Relaxed structures from a DFT study of the reaction C5H13O2Si* + H2 → C5H14O2Si + H* at a full inhibitor layer of trimethoxy(propyl)silane (bound by Si(nPr)(OMe)3 + H* → SiC5H13O2* + CH4O; 2.8 per nm²) on amorphous SiO2 with 4.1 OH per nm²

They can include metastable forms and reference structures, such as a clean host or a free molecule. Learned potentials proposed many of the starting structures, and made any amorphous part.

A slab (C20H62O68Si33), relaxed in r2SCAN+rVV10 with the first 34 atoms held:
183
Lattice="12.0481 0 0 -0.1842 12.0409 0 0 0 30" pbc="T T F"
H 6.495 8.504 6
H 1.397 2.37 6.221
H 5.891 4.253 6.189
H 11.44 11.547 6.235
O 0.269 11.591 6.618
O 0.771 2.226 6.933
O 8.161 3.645 7.092
H 10.633 4.226 7.212
Si 6.606 3.958 7.436
Si 6.571 8.685 7.449
Si 0.771 0.764 7.654
O 7.192 10.182 7.744
H 2.94 4.14 7.884
Si 9.444 3.98 8.027
O 5.941 2.668 8.148
O 7.549 7.546 8.092
O 5.076 8.57 8.086
O 2.237 0.405 8.21
O 6.488 5.182 8.481
O 9.145 0.083 8.704
O 11.695 0.874 8.784
O 9.067 5.368 8.81
O 3.884 10.753 8.875
O 9.703 2.679 8.951
Si 7.654 6.183 8.968
Si 7.948 10.878 9.001
Si 3.326 0.06 9.346
Si 10.2 1.178 9.301
Si 4.285 9.267 9.312
O 8.806 9.659 9.647
O 2.968 8.441 9.835
O 6.863 11.426 10.101
O 5.329 9.28 10.562
O 2.308 11.819 10.685
Si 3.015 4.3 9.327
O 3.036 5.896 9.465
O 4.47 1.16 9.659
Si 5.358 2.512 9.657
O 4.374 3.737 9.993
O 1.792 3.609 10.138
O 7.298 6.467 10.514
Si 2.856 7.023 10.575
O 6.541 2.619 10.761
O 10.355 1.11 10.905
Si 9.187 9.47 11.22
O 1.408 6.776 11.271
O 10.66 10.029 11.504
O 11.736 3.298 11.567
O 4.125 7.045 11.6
O 9.038 3.18 11.735
Si 1.305 3.326 11.658
O 9.008 7.955 11.734
Si 7.11 11.486 11.718
Si 10.452 2.383 11.92
Si 4.984 8.403 11.92
Si 7.604 2.45 11.967
Si 7.671 7.061 11.964
Si 1.978 0.302 12.117
O 7.939 0.871 12.058
O 8.162 10.345 12.101
O 1.963 1.933 12.201
O 0.294 11.84 12.342
O 6.41 7.945 12.529
O 1.753 4.572 12.632
Si 1.2 6.109 12.741
Si 11.379 10.646 12.812
O 5.894 11.289 12.778
O 4.014 9.285 12.868
O 7.979 5.891 13.012
O 2.715 11.631 13.244
O 10.721 1.861 13.417
O 7.043 2.843 13.432
O 11.755 6.063 13.368
O 0.198 9.391 13.36
O 1.944 7.205 13.7
Si 3.34 10.304 13.931
O 10.325 11.315 13.864
Si 1.124 8.489 14.332
H 5.405 4.867 14.416
Si 5.897 11.374 14.421
Si 10.228 0.764 14.493
H 4.397 3.407 14.549
O 9.251 4.172 14.517
Si 8.568 5.649 14.505
O 8.689 1.141 14.842
Si 7.304 2.002 14.813
H 3.666 5.006 14.771
O 9.721 6.772 14.81
H 4.801 7.714 14.787
O 2.282 9.483 14.846
O 6.143 0.868 14.87
C 4.566 4.413 14.946
Si 11.299 6.478 14.893
O 4.472 10.814 14.947
H 1.124 2.558 15.003
H 10.003 4.055 15.11
O 7.018 10.459 15.135
H 2.528 1.51 15.343
H 9.508 9.213 15.326
O 0.099 7.793 15.38
O 7.422 5.758 15.623
C 1.869 2.282 15.758
O 11.053 0.924 15.86
O 11.617 5.245 15.904
H 7.112 6.662 15.86
C 4.948 7.749 15.868
H 2.468 3.16 15.998
O 7.076 2.938 16.088
O 6.308 8.08 16.163
O 4.81 4.39 16.349
H 4.745 6.762 16.283
H 4.259 8.476 16.299
C 9.615 9.509 16.368
H 9.917 10.556 16.409
Si 6.907 9.574 16.525
O 0.603 11.237 16.583
H 10.383 8.897 16.837
H 2.316 6.574 16.921
Si 0.136 0.645 17.002
O 1.247 1.837 16.957
H 9.559 2.681 17.118
Si 5.912 3.463 17.126
O 8.399 9.324 17.091
H 2.595 10.992 17.129
H 4.674 1.343 17.195
H 8.397 0.507 17.26
H 9.022 4.361 17.318
H 1.543 9.576 17.334
C 1.595 10.661 17.427
H 5.688 11.432 17.518
Si 11.616 5.235 17.561
C 9.561 3.538 17.792
H 4.867 9.933 17.837
C 5.861 10.397 17.826
H 8.114 0.608 17.94
C 5.103 2.015 17.949
O 10.718 6.571 17.872
H 1.805 4.405 17.993
H 6.132 6.301 18.016
C 2.054 6.564 17.986
O 10.907 3.887 18.115
H 1.431 7.45 18.15
C 1.251 5.299 18.298
H 7.841 5.92 18.262
H 3.185 2.864 18.441
O 6.559 4.294 18.356
H 5.891 1.443 18.455
H 1.436 10.926 18.478
H 9.751 11.179 18.501
C 6.823 5.665 18.57
H 3.899 7.549 18.591
C 11.516 0.603 18.728
H 9.031 3.271 18.707
H 3.951 5.784 18.661
C 3.317 6.656 18.829
H 10.862 1.47 18.862
C 4.031 2.416 18.968
H 11.266 10.495 19.015
H 3.147 0.45 19.14
H 9.733 7.907 19.055
C 10.423 7.069 19.168
H 7.248 8.357 19.204
C 6.452 10.372 19.244
H 7.436 10.847 19.238
C 10.609 11.36 19.152
H 0.317 0.791 19.398
H 1.121 5.2 19.384
H 4.429 3.186 19.636
H 6.709 5.87 19.637
H 11.33 7.422 19.67
C 3.533 1.237 19.792
H 9.951 6.302 19.79
C 6.584 8.968 19.82
H 3.07 6.692 19.894
H 5.614 8.466 19.867
H 5.818 10.977 19.901
H 4.343 0.807 20.388
H 2.733 1.532 20.476
C 10.13 11.413 20.596
H 9.619 0.204 20.744
H 6.995 8.993 20.831
H 9.615 10.493 20.881
H 10.967 11.56 21.284

A slab (C20H62O68Si33), relaxed in r2SCAN+rVV10 with the first 34 atoms held:
183
Lattice="12.0481 0 0 -0.1842 12.0409 0 0 0 30" pbc="T T F"
H 6.495 8.504 6
H 1.397 2.37 6.221
H 5.891 4.253 6.189
H 11.44 11.547 6.235
O 0.269 11.591 6.618
O 0.771 2.226 6.933
O 8.161 3.645 7.092
H 10.633 4.226 7.212
Si 6.606 3.958 7.436
Si 6.571 8.685 7.449
Si 0.771 0.764 7.654
O 7.192 10.182 7.744
H 2.94 4.14 7.884
Si 9.444 3.98 8.027
O 5.941 2.668 8.148
O 7.549 7.546 8.092
O 5.076 8.57 8.086
O 2.237 0.405 8.21
O 6.488 5.182 8.481
O 9.145 0.083 8.704
O 11.695 0.874 8.784
O 9.067 5.368 8.81
O 3.884 10.753 8.875
O 9.703 2.679 8.951
Si 7.654 6.183 8.968
Si 7.948 10.878 9.001
Si 3.326 0.06 9.346
Si 10.2 1.178 9.301
Si 4.285 9.267 9.312
O 8.806 9.659 9.647
O 2.968 8.441 9.835
O 6.863 11.426 10.101
O 5.329 9.28 10.562
O 2.308 11.819 10.685
Si 3.013 4.296 9.332
O 3.009 5.89 9.484
O 4.474 1.161 9.664
Si 5.366 2.513 9.664
O 4.381 3.74 9.993
O 1.795 3.587 10.138
O 7.307 6.47 10.513
Si 2.844 7.028 10.588
O 6.554 2.623 10.781
O 10.344 1.084 10.903
Si 9.196 9.479 11.217
O 1.399 6.808 11.295
O 10.661 10.061 11.487
O 11.751 3.252 11.584
O 4.126 7.042 11.598
Si 1.322 3.324 11.668
O 9.027 7.962 11.723
Si 7.104 11.47 11.717
O 9.065 3.154 11.835
Si 10.485 2.32 11.939
Si 4.983 8.4 11.921
Si 7.601 2.42 12.001
Si 7.681 7.081 11.958
Si 1.992 0.308 12.119
O 7.949 0.851 12.055
O 8.159 10.335 12.102
O 2 1.94 12.212
O 0.297 11.874 12.344
O 6.417 7.958 12.519
O 1.754 4.596 12.609
Si 1.184 6.124 12.76
Si 11.399 10.654 12.796
O 5.883 11.291 12.769
O 4.006 9.265 12.879
O 7.996 5.924 13.011
O 2.731 11.62 13.229
O 0.251 9.402 13.285
O 10.72 1.815 13.44
O 11.74 6.067 13.392
O 7.066 2.791 13.481
H 9.354 3.859 13.642
O 1.93 7.212 13.73
Si 3.335 10.293 13.935
O 10.355 11.281 13.882
Si 1.111 8.513 14.329
Si 5.904 11.334 14.415
Si 10.26 0.72 14.54
O 9.262 4.205 14.538
H 5.241 4.8 14.534
Si 8.552 5.666 14.522
H 1.193 3.173 14.72
H 4.453 3.216 14.698
O 6.172 0.813 14.909
O 8.717 1.084 14.879
Si 7.335 1.945 14.87
Si 11.287 6.498 14.924
O 9.703 6.775 14.866
H 4.286 7.549 14.924
O 2.256 9.516 14.865
O 4.478 10.786 14.946
H 0.515 3.185 15.022
H 3.519 4.693 14.989
H 1.983 1.038 15.097
C 4.502 4.232 15.104
O 7.018 10.374 15.077
O 0.04 7.87 15.349
H 9.757 9.362 15.446
O 7.38 5.703 15.608
H 6.956 6.578 15.768
O 11.104 0.871 15.891
C 4.674 7.634 15.94
O 6.061 7.965 15.895
O 11.726 5.363 15.971
C 2.41 1.138 16.098
H 3.064 2.01 16.107
O 7.131 2.868 16.154
H 3.006 0.247 16.316
H 4.566 6.67 16.44
Si 6.827 9.345 16.354
O 4.829 4.234 16.488
H 4.101 8.391 16.479
C 9.525 9.434 16.507
O 8.282 8.799 16.792
H 9.503 10.488 16.792
O 0.184 10.893 16.789
Si 0.045 0.429 17.115
O 1.405 1.325 17.081
H 9.647 2.714 17.1
H 9.197 4.421 17.148
H 10.298 8.92 17.073
Si 5.998 3.371 17.238
H 5.009 1.136 17.383
H 2.249 6.959 17.402
H 0.619 9.043 17.543
H 1.997 10.165 17.5
Si 11.746 5.254 17.606
H 4.852 10.175 17.561
H 8.858 0.293 17.72
C 9.651 3.61 17.719
H 2.007 4.497 17.687
C 0.922 10.08 17.693
C 5.927 10.133 17.769
H 6.207 6.244 17.946
H 6.24 11.179 17.862
O 10.919 6.605 18.042
C 5.285 1.904 18.115
O 10.991 3.91 18.11
H 7.918 5.893 18.206
C 1.406 5.183 18.295
H 3.292 2.698 18.36
O 6.646 4.27 18.42
C 2.107 6.539 18.405
C 6.907 5.655 18.539
H 9.049 3.443 18.613
H 4.092 5.712 18.613
H 6.076 1.461 18.735
H 0.73 10.353 18.737
C 8.911 0.242 18.812
C 11.429 0.665 18.827
H 1.464 7.25 18.935
H 3.212 0.274 19.026
H 11.189 1.724 18.962
C 4.074 2.26 18.986
H 5.907 8.332 18.964
H 10.257 10.778 18.989
C 3.446 6.431 19.12
C 6.183 9.384 19.084
H 8.687 1.242 19.19
H 3.962 7.393 19.161
H 7.939 11.612 19.159
H 1.343 4.715 19.285
C 10.438 6.874 19.347
H 9.654 7.63 19.269
H 7.257 9.38 19.294
C 10.09 11.815 19.301
H 0.262 0.498 19.46
H 6.794 5.929 19.591
C 3.497 1.063 19.729
H 4.359 3.036 19.704
H 10.016 5.977 19.812
H 11.239 7.259 19.988
H 3.306 6.082 20.146
H 4.348 9.987 20.07
H 2.605 1.341 20.296
C 5.425 9.979 20.261
H 4.224 0.642 20.426
H 5.731 11.013 20.435
H 10.077 11.798 20.395
H 5.601 9.415 21.18

A slab (C20H60O68Si33), relaxed in r2SCAN+rVV10 with the first 34 atoms held:
181
Lattice="12.0481 0 0 -0.1842 12.0409 0 0 0 30" pbc="T T F"
H 6.495 8.504 6
H 1.397 2.37 6.221
H 5.891 4.253 6.189
H 11.44 11.547 6.235
O 0.269 11.591 6.618
O 0.771 2.226 6.933
O 8.161 3.645 7.092
H 10.633 4.226 7.212
Si 6.606 3.958 7.436
Si 6.571 8.685 7.449
Si 0.771 0.764 7.654
O 7.192 10.182 7.744
H 2.94 4.14 7.884
Si 9.444 3.98 8.027
O 5.941 2.668 8.148
O 7.549 7.546 8.092
O 5.076 8.57 8.086
O 2.237 0.405 8.21
O 6.488 5.182 8.481
O 9.145 0.083 8.704
O 11.695 0.874 8.784
O 9.067 5.368 8.81
O 3.884 10.753 8.875
O 9.703 2.679 8.951
Si 7.654 6.183 8.968
Si 7.948 10.878 9.001
Si 3.326 0.06 9.346
Si 10.2 1.178 9.301
Si 4.285 9.267 9.312
O 8.806 9.659 9.647
O 2.968 8.441 9.835
O 6.863 11.426 10.101
O 5.329 9.28 10.562
O 2.308 11.819 10.685
Si 3.015 4.3 9.327
O 3.039 5.896 9.461
O 4.47 1.16 9.659
Si 5.359 2.511 9.659
O 4.373 3.736 9.993
O 1.789 3.615 10.141
O 7.302 6.469 10.513
Si 2.86 7.022 10.573
O 6.537 2.617 10.771
O 10.354 1.108 10.906
Si 9.186 9.475 11.22
O 1.412 6.776 11.268
O 10.655 10.046 11.501
O 11.735 3.291 11.574
O 4.129 7.041 11.596
O 9.035 3.175 11.738
Si 1.303 3.328 11.661
O 9.015 7.959 11.733
Si 7.106 11.484 11.716
Si 10.448 2.377 11.924
Si 4.988 8.399 11.921
Si 7.602 2.445 11.977
Si 7.679 7.061 11.962
Si 1.983 0.304 12.118
O 7.939 0.867 12.064
O 8.156 10.343 12.102
O 1.969 1.936 12.199
O 0.299 11.846 12.351
O 6.415 7.942 12.526
O 1.745 4.576 12.637
Si 1.197 6.115 12.737
Si 11.38 10.65 12.812
O 5.879 11.291 12.763
O 4.013 9.271 12.874
O 7.996 5.889 13.002
O 2.726 11.63 13.238
O 0.195 9.386 13.344
O 10.712 1.853 13.422
O 7.053 2.831 13.449
O 11.746 6.081 13.354
O 1.94 7.211 13.7
Si 3.34 10.3 13.929
O 10.334 11.31 13.877
Si 1.118 8.495 14.327
Si 5.899 11.358 14.406
Si 10.232 0.758 14.507
O 9.258 4.163 14.526
H 5.372 4.86 14.453
Si 8.569 5.638 14.501
H 4.426 3.358 14.559
Si 7.314 1.98 14.827
H 3.629 4.92 14.815
O 9.717 6.763 14.823
O 2.265 9.501 14.846
O 6.151 0.846 14.872
O 8.694 1.117 14.864
H 1.186 2.218 14.904
Si 11.297 6.485 14.884
H 4.363 7.659 14.923
O 4.477 10.799 14.945
C 4.553 4.362 14.976
H 10.046 4.06 15.071
O 7.03 10.424 15.081
H 2.695 1.364 15.324
O 0.093 7.8 15.376
H 9.771 9.318 15.358
O 7.399 5.722 15.593
C 1.942 2.074 15.683
H 6.988 6.604 15.742
O 11.065 0.94 15.867
H 2.429 3.03 15.875
O 11.645 5.246 15.878
C 4.734 7.71 15.948
O 6.129 8.012 15.939
O 7.09 2.902 16.112
O 4.804 4.322 16.377
H 4.597 6.735 16.418
Si 6.883 9.409 16.37
C 9.596 9.472 16.421
H 4.167 8.465 16.495
H 9.62 10.544 16.63
O 0.372 11.073 16.655
O 8.353 8.901 16.813
O 1.359 1.625 16.897
Si 0.12 0.576 17.012
H 10.385 8.977 16.984
H 4.772 1.244 17.214
H 9.503 2.635 17.23
Si 5.92 3.41 17.15
H 9.061 4.352 17.241
H 2.222 6.86 17.205
H 1.048 9.267 17.333
H 2.268 10.559 17.337
Si 11.663 5.205 17.532
C 1.215 10.327 17.524
H 4.924 10.319 17.545
H 1.923 4.453 17.721
H 9.011 0.202 17.789
C 9.559 3.561 17.804
C 5.985 10.193 17.787
H 6.118 6.253 17.932
O 10.801 6.551 17.888
H 6.368 11.208 17.934
C 5.139 1.946 17.972
O 10.928 3.865 18.072
C 1.313 5.198 18.242
H 7.828 5.898 18.186
C 2.021 6.555 18.239
H 3.197 2.791 18.358
O 6.555 4.27 18.372
H 5.927 1.412 18.522
C 6.816 5.652 18.516
H 3.991 5.758 18.628
H 0.991 10.528 18.577
H 9.027 3.431 18.747
H 1.359 7.323 18.652
C 11.597 0.699 18.768
C 9.125 0.078 18.871
C 4.005 2.329 18.929
H 5.799 8.351 18.903
H 10.585 10.732 18.865
H 3.089 0.372 19.003
H 11.271 1.726 18.956
C 3.319 6.518 19.031
H 3.833 7.481 19.01
H 9.589 7.688 19.066
C 6.141 9.376 19.077
C 10.362 6.926 19.183
H 8.229 11.359 19.199
H 8.842 1.026 19.334
H 1.224 4.83 19.272
H 7.203 9.288 19.325
C 10.363 11.732 19.254
H 0.472 0.591 19.351
H 4.362 3.086 19.635
H 6.705 5.909 19.573
C 3.448 1.138 19.696
H 9.938 6.074 19.724
H 11.187 7.342 19.77
H 4.315 10.061 20.024
H 3.124 6.267 20.077
H 4.215 0.683 20.327
H 2.613 1.431 20.337
C 5.381 9.973 20.252
H 10.418 11.65 20.344
H 5.748 10.976 20.481
H 5.484 9.361 21.151

A slab (C15H48O66Si32), relaxed in r2SCAN+rVV10 with the first 34 atoms held:
161
Lattice="12.0481 0 0 -0.1842 12.0409 0 0 0 30" pbc="T T F"
H 6.495 8.504 6
H 1.397 2.37 6.221
H 5.891 4.253 6.189
H 11.44 11.547 6.235
O 0.269 11.591 6.618
O 0.771 2.226 6.933
O 8.161 3.645 7.092
H 10.633 4.226 7.212
Si 6.606 3.958 7.436
Si 6.571 8.685 7.449
Si 0.771 0.764 7.654
O 7.192 10.182 7.744
H 2.94 4.14 7.884
Si 9.444 3.98 8.027
O 5.941 2.668 8.148
O 7.549 7.546 8.092
O 5.076 8.57 8.086
O 2.237 0.405 8.21
O 6.488 5.182 8.481
O 9.145 0.083 8.704
O 11.695 0.874 8.784
O 9.067 5.368 8.81
O 3.884 10.753 8.875
O 9.703 2.679 8.951
Si 7.654 6.183 8.968
Si 7.948 10.878 9.001
Si 3.326 0.06 9.346
Si 10.2 1.178 9.301
Si 4.285 9.267 9.312
O 8.806 9.659 9.647
O 2.968 8.441 9.835
O 6.863 11.426 10.101
O 5.329 9.28 10.562
O 2.308 11.819 10.685
Si 3.015 4.298 9.331
O 3.016 5.894 9.461
O 4.469 1.164 9.659
Si 5.361 2.514 9.662
O 4.383 3.746 9.989
O 1.806 3.601 10.159
O 7.302 6.47 10.512
Si 2.854 7.021 10.575
O 6.538 2.617 10.781
O 10.343 1.1 10.905
Si 9.184 9.484 11.222
O 1.412 6.787 11.285
O 10.654 10.043 11.514
O 11.737 3.276 11.556
O 4.137 7.03 11.581
Si 1.305 3.317 11.676
O 9.005 7.971 11.74
Si 7.088 11.497 11.704
O 9.038 3.174 11.759
Si 10.451 2.369 11.921
Si 4.979 8.394 11.918
Si 7.6 2.447 11.994
Si 7.671 7.068 11.956
Si 2.001 0.291 12.135
O 7.937 0.867 12.072
O 8.147 10.355 12.108
O 1.975 1.927 12.222
O 0.307 11.845 12.366
O 6.41 7.944 12.529
O 1.708 4.577 12.653
Si 1.171 6.122 12.75
O 5.827 11.309 12.696
Si 11.395 10.642 12.821
O 3.997 9.244 12.874
O 7.987 5.9 13.005
O 11.703 6.118 13.338
O 0.235 9.393 13.337
O 2.741 11.605 13.256
O 10.73 1.848 13.413
O 7.06 2.825 13.472
O 1.917 7.195 13.732
O 10.322 11.286 13.881
Si 3.368 10.274 13.956
H 7.933 10.301 14.335
Si 5.936 11.313 14.349
Si 1.124 8.5 14.353
Si 10.265 0.753 14.503
Si 8.511 5.704 14.526
O 9.144 4.218 14.672
H 5.237 4.636 14.731
O 6.186 0.795 14.843
Si 7.331 1.943 14.832
H 4.285 3.138 14.817
O 9.675 6.808 14.842
O 8.728 1.111 14.853
Si 11.261 6.522 14.872
O 2.288 9.485 14.88
O 7.135 10.365 14.87
O 4.551 10.732 14.94
H 9.972 4.149 15.163
H 3.518 4.691 15.198
C 4.446 4.12 15.278
H 1.426 2.279 15.397
O 0.047 7.834 15.37
H 6.778 6.711 15.504
H 2.512 0.877 15.58
O 7.28 5.893 15.564
O 11.14 0.933 15.829
O 11.6 5.263 15.841
C 2.05 1.721 16.105
O 7.101 2.825 16.148
H 2.839 2.375 16.473
H 2.304 6.571 16.546
O 4.777 4.009 16.657
O 0.131 10.851 16.658
H 9.135 11.113 16.915
H 4.803 0.909 17.017
Si 12.011 0.354 17.084
O 1.292 1.284 17.223
H 9.533 2.723 17.162
Si 5.935 3.043 17.29
H 1.728 9.712 17.304
H 9.156 4.424 17.494
Si 11.789 5.15 17.481
H 2.061 4.339 17.589
C 2.193 6.514 17.634
H 0.112 9.051 17.646
C 0.711 9.963 17.611
H 8.537 0.389 17.789
C 5.262 1.421 17.87
C 9.69 3.544 17.862
H 6.821 5.725 17.936
H 1.545 7.35 17.911
C 8.766 11.423 17.895
O 11.09 3.785 18.012
C 1.508 5.189 18.002
H 4.221 5.877 17.987
O 10.959 6.47 17.993
H 4.015 7.636 18.008
H 6.099 0.782 18.176
H 7.947 10.749 18.152
C 3.556 6.685 18.289
O 6.563 3.764 18.601
H 0.755 10.403 18.613
H 3.001 11.754 18.551
C 11.144 0.408 18.719
H 3.426 2.193 18.723
H 10.73 1.411 18.841
H 9.265 3.269 18.829
C 6.818 5.136 18.853
C 9.872 11.389 18.944
C 4.249 1.533 19.016
H 10.323 10.392 18.953
H 1.529 5.049 19.091
H 7.796 5.226 19.331
C 3.68 0.176 19.408
H 3.467 6.665 19.379
C 10.786 6.791 19.364
H 10.041 7.583 19.435
H 11.918 0.329 19.491
H 6.06 5.528 19.534
H 4.289 11.543 19.742
H 11.722 7.149 19.805
H 4.728 2.004 19.879
H 10.437 5.926 19.938
H 9.436 11.534 19.938
H 2.947 0.263 20.212

A molecule (C5H14O2Si), relaxed in r2SCAN+rVV10:
22
C5H14O2Si
Si -0.519 -0.165 -0.717
C 1.038 2.247 1.145
C -0.473 2.161 0.97
C -0.987 0.72 0.85
H 1.367 3.282 1.249
H 1.354 1.707 2.041
H 1.564 1.812 0.293
H -0.961 2.65 1.819
H -0.77 2.732 0.084
H -0.655 0.129 1.712
H -2.082 0.704 0.889
C 1.757 -1.324 0.107
O 1.077 -0.53 -0.852
H 1.923 -0.765 1.033
H 2.724 -1.604 -0.308
H 1.199 -2.235 0.344
C -1.346 -2.47 -1.792
O -1.424 -1.534 -0.728
H -2.053 -3.274 -1.59
H -1.607 -2.005 -2.748
H -0.341 -2.894 -1.876
H -0.784 0.654 -1.926
